Relaxed point defects in YIr3 (Pm-3m)

Each is one defect in a periodic cell, named by the atoms that it adds and removes. Nearby atoms may have rearranged, and its site needn't be the most stable one. Unless it was free, the lattice is the bulk crystal's, which may come from another functional.

One Ir vacancy (Ir35Y12), relaxed in r2SCAN:
47
Lattice="4.0307 8.0613 4.0307 4.0307 4.0307 -8.0613 -8.0613 4.0307 4.0307" pbc="T T T"
Ir -0.023 6.061 -6.028
Y 3.948 7.993 -4.165
Ir 1.864 6.064 -4.1
Ir 2.024 2.053 -4.021
Y -0.176 8.028 -3.908
Ir 6.02 10.153 -3.942
Y -4.009 8.141 -3.804
Ir 2.039 4.132 -2.099
Ir 3.958 6.052 -2.058
Ir 2.015 7.953 -2.065
Ir 3.96 10.036 -2.078
Ir -1.869 10.305 -2.121
Ir -0.059 5.88 -1.993
Ir 0.56 10.072 -2.02
Ir 5.896 12.102 -2.001
Ir 2.014 12.217 -2.025
Y -4.007 8.152 -0.223
Ir -2.073 5.936 -0.09
Ir 1.933 6.09 -0.112
Y -0.141 8.017 -0.123
Y 4.016 8.083 -0.008
Y 3.973 12.004 0.001
Y -0.05 12.088 -0.011
Y -0.092 3.9 0.109
Ir 1.96 10.019 0.093
Ir 1.946 14.016 0.06
Ir -2.029 10.107 0.383
Ir -4.006 6.123 1.918
Ir -0.195 6.08 1.943
Ir -2.226 4.052 2.039
Ir 1.938 4.676 2.012
Ir -2.1 8.022 1.97
Ir 1.982 8.038 2.019
Ir 0.013 10.028 2.012
Ir 1.971 12.081 2.014
Ir -2.12 12.173 2.001
Ir -0.045 14.025 2.016
Ir 3.85 10.016 2.082
Ir -6.082 6.068 3.473
Ir -2.061 6.029 3.922
Y -4.063 8.125 4.043
Y -0.089 8.051 4
Ir -2.074 10.078 3.996
Y -0.103 12.058 4.005
Ir 1.872 10.032 4.095
Ir -3.998 10.201 6.124
Ir -2.061 11.995 6.075
